Relaxed surfaces of Mg3CuAu4 (P4/mmm)

Miller indices refer to the conventional cell with roughly a = 3.4 Å, c = 12.2 Å. A slab's termination, or an adsorbate's site, needn't be the most stable one. Unless it was free, the lattice is the bulk crystal's, which may come from another functional.

A (104) slab (20 Au, 5 Cu and 15 Mg atoms), relaxed in r2SCAN:
40
Lattice="3.2423 0 0 0 18.147 0 0 0 23.6108" pbc="T T F"
Mg 0 6.581 7.133
Mg 0 11.254 7.115
Au 1.621 4.247 7.221
Au 1.621 8.92 7.277
Mg 0 15.904 7.307
Au 1.621 13.575 7.356
Au 1.621 0.008 7.524
Cu 0 2.13 7.483
Mg 0 4.304 9.442
Au 1.621 6.636 9.498
Mg 0 8.933 9.518
Au 1.621 11.244 9.454
Au 1.621 2.047 9.609
Mg 0 13.567 9.598
Au 1.621 15.819 9.627
Cu 0 18.006 9.617
Au 1.621 17.791 11.745
Mg 0 1.913 11.84
Au 1.621 4.245 11.76
Mg 0 6.561 11.805
Mg 0 11.209 11.77
Cu 0 15.635 11.805
Au 1.621 8.878 11.851
Au 1.621 13.479 11.866
Au 1.621 11.075 14.001
Cu 0 13.263 13.994
Au 1.621 15.45 13.984
Mg 0 17.703 14.013
Mg 0 4.19 14.093
Au 1.621 6.487 14.113
Au 1.621 1.878 14.157
Mg 0 8.819 14.169
Cu 0 10.993 16.127
Au 1.621 13.115 16.087
Au 1.621 4.203 16.334
Mg 0 15.366 16.304
Au 1.621 17.694 16.254
Au 1.621 8.876 16.39
Mg 0 1.869 16.496
Mg 0 6.542 16.477
